Relaxed surfaces of Te3Be2Cu4Au2 (P-4m2)

Miller indices refer to the conventional cell with roughly a = 4.0 Å, c = 12.8 Å. A slab's termination, or an adsorbate's site, needn't be the most stable one. Unless it was free, the lattice is the bulk crystal's, which may come from another functional.

A (001) slab (4 Au, 4 Be, 8 Cu and 6 Te atoms), relaxed in r2SCAN with the first 12 atoms held:
22
Lattice="5.6466 0 0 0 5.6466 0 0 0 27.1885" pbc="T T F"
Be 1.412 1.412 11.368
Be 4.235 4.235 11.368
Te 2.823 0 12.804
Te 0 2.823 12.804
Cu 4.235 1.412 14.529
Cu 1.412 4.235 14.529
Cu 1.412 1.412 14.656
Cu 4.235 4.235 14.656
Au 0 0 16.431
Au 2.823 0 16.431
Au 0 2.823 16.431
Au 2.823 2.823 16.431
Te 2.823 0 6.943
Be 3.863 1.04 8.681
Be 1.783 4.606 8.681
Te 0 0 9.953
Te 2.823 2.823 9.953
Cu 1.456 1.367 18.241
Cu 4.198 1.375 18.234
Cu 1.448 4.271 18.234
Cu 4.19 4.28 18.241
Te 0 2.823 19.813

A (001) slab (2 Au, 2 Be, 4 Cu and 3 Te atoms), relaxed in r2SCAN with the first 4 atoms held:
11
Lattice="3.9927 0 0 0 3.9927 0 0 0 25.4636" pbc="T T F"
Be 0 1.996 11.368
Te 1.996 1.996 12.804
Cu 1.996 0 14.529
Cu 0 1.996 14.656
Te 1.996 1.996 7.172
Be 1.996 0 8.528
Te 0 0 10.017
Au 0 0 16.404
Au 1.996 1.996 16.499
Cu 1.996 0 18.185
Cu 0 1.996 18.185

A (114) slab (10 Au, 10 Be, 20 Cu and 15 Te atoms), relaxed in r2SCAN with the first 11 atoms held:
55
Lattice="5.6466 0 0 0 17.1662 0 0 0 23.2853" pbc="T T F"
Te 0 13.731 11.383
Be 4.235 11.721 11.501
Cu 4.235 15.958 11.454
Cu 1.412 16.054 11.538
Au 0 1.154 11.643
Au 2.823 1.154 11.643
Te 0 9.737 11.643
Cu 1.412 3.42 11.747
Cu 4.235 3.515 11.831
Be 4.235 7.753 11.784
Te 0 5.743 11.903
Te 5.445 0.629 6.808
Cu 4.082 2.693 7.346
Te 0.055 13.647 7.296
Cu 1.396 2.614 7.399
Au 2.743 4.905 7.378
Au 5.572 4.955 7.403
Te 0.164 9.526 7.377
Cu 1.304 7.083 7.698
Cu 4.465 7.267 7.876
Be 4.67 11.579 7.96
Be 4.805 15.786 8.061
Cu 1.226 0.665 9.249
Te 2.686 15.687 9.23
Cu 4.345 0.659 9.331
Be 1.398 13.552 9.295
Be 1.335 9.617 9.519
Te 2.838 11.596 9.499
Au 2.788 2.964 9.574
Au 5.609 3.042 9.571
Cu 4.144 5.252 9.641
Cu 1.386 5.388 9.715
Te 2.826 7.623 9.791
Te 2.826 11.851 13.495
Cu 1.386 14.086 13.571
Cu 4.144 14.221 13.644
Au 5.609 16.432 13.714
Au 2.788 16.51 13.711
Te 2.838 7.878 13.786
Be 1.335 9.857 13.767
Cu 1.226 1.643 14.036
Cu 4.345 1.649 13.954
Be 1.398 5.922 13.99
Te 2.686 3.787 14.055
Be 4.805 3.688 15.224
Be 4.67 7.894 15.325
Cu 4.465 12.206 15.409
Cu 1.304 12.39 15.588
Te 0.164 9.948 15.909
Au 5.572 14.518 15.882
Au 2.743 14.569 15.907
Cu 4.082 16.78 15.939
Cu 1.396 16.859 15.886
Te 0.055 5.826 15.989
Te 5.445 1.678 16.478

A (113) slab (20 Au, 20 Be, 40 Cu and 30 Te atoms), relaxed in r2SCAN with the first 42 atoms held:
110
Lattice="11.2931 0 0 2.8233 15.4559 0 0 0 26.068" pbc="T T F"
Be 4.235 9.666 11.028
Be 9.881 9.666 11.028
Te 5.647 7.72 11.44
Te 11.293 7.72 11.44
Be 4.235 5.774 11.853
Be 9.881 5.774 11.853
Te 5.647 3.8 12.247
Te 11.293 3.8 12.247
Cu 1.412 1.477 12.413
Cu 7.058 1.477 12.413
Cu 4.235 1.584 12.483
Cu 9.881 1.584 12.483
Au 2.823 14.674 12.621
Au 5.647 14.674 12.621
Au 8.47 14.674 12.621
Au 11.293 14.674 12.621
Cu 7.058 12.309 12.759
Cu 12.705 12.309 12.759
Cu 4.235 12.416 12.829
Cu 9.881 12.416 12.829
Te 2.823 10.093 12.995
Te 8.47 10.093 12.995
Be 7.058 8.119 13.389
Be 12.705 8.119 13.389
Te 2.823 6.173 13.802
Te 8.47 6.173 13.802
Be 1.412 4.227 14.215
Be 7.058 4.227 14.215
Te 2.823 2.253 14.609
Te 8.47 2.253 14.609
Cu 1.412 0.036 14.845
Cu 7.058 0.036 14.845
Cu 7.058 15.386 14.775
Cu 12.705 15.386 14.775
Au 2.823 13.127 14.983
Au 5.647 13.127 14.983
Au 8.47 13.127 14.983
Au 11.293 13.127 14.983
Cu 4.235 10.762 15.121
Cu 9.881 10.762 15.121
Cu 7.058 10.869 15.191
Cu 12.705 10.869 15.191
Te 6.482 6.817 7.153
Te 11.153 6.721 7.3
Cu 7.343 4.394 7.397
Au 5.589 2.404 7.805
Be 8.78 6.304 7.773
Au 8.421 2.187 7.876
Au 2.715 2.3 7.872
Au 11.26 2.252 7.93
Cu 9.858 4.378 7.853
Te 2.701 13.425 7.893
Te 8.219 13.509 7.9
Cu 4.1 0.184 8.147
Cu 1.457 0.007 8.237
Cu 7.044 0.009 8.227
Cu 1.033 4.594 8.179
Cu 12.515 15.432 8.199
Cu 5.133 4.92 8.372
Te 2.831 9.391 8.994
Te 8.537 9.574 9.054
Be 12.485 7.5 9.289
Be 13.245 11.589 9.297
Be 7.098 7.585 9.412
Be 7.662 11.761 9.518
Te 3.009 5.436 9.705
Cu 4.178 3.054 9.971
Cu 6.862 3.27 9.954
Te 8.418 5.379 10.045
Cu 9.844 3.007 10.068
Cu 1.484 3.171 10.167
Au 8.43 0.721 10.317
Au 2.816 0.784 10.34
Au 5.622 0.845 10.31
Au 11.261 0.776 10.325
Cu 4.149 13.919 10.313
Cu 9.66 13.85 10.294
Cu 12.867 13.834 10.378
Cu 7.122 13.935 10.385
Te 5.498 11.743 10.611
Te 11.187 11.775 10.592
Te 5.627 8.506 15.314
Te 11.358 8.541 15.39
Be 4.19 6.534 15.867
Be 9.791 6.613 15.93
Te 5.711 4.624 16.168
Te 11.283 4.611 16.189
Be 4.471 2.61 16.689
Be 9.731 2.768 16.803
Be 2.221 0.717 16.961
Cu 4.256 13.973 17.044
Te 5.756 0.487 17.106
Cu 1.887 9.053 17.103
Cu 12.648 13.68 17.142
Cu 9.967 13.764 17.102
Cu 6.683 14.239 17.066
Te 10.925 0.512 17.151
Cu 7.151 9.27 17.24
Cu 9.643 9.377 17.228
Cu 4.327 9.405 17.432
Au 2.837 11.487 17.359
Au 11.262 11.499 17.371
Au 8.414 11.595 17.367
Au 5.644 11.66 17.399
Be 1.908 4.774 17.624
Be 7.531 5.003 17.717
Te 3.066 6.888 17.983
Te 8.617 7.136 18.026
Te 2.827 2.669 18.404
Te 8.427 3.129 18.698
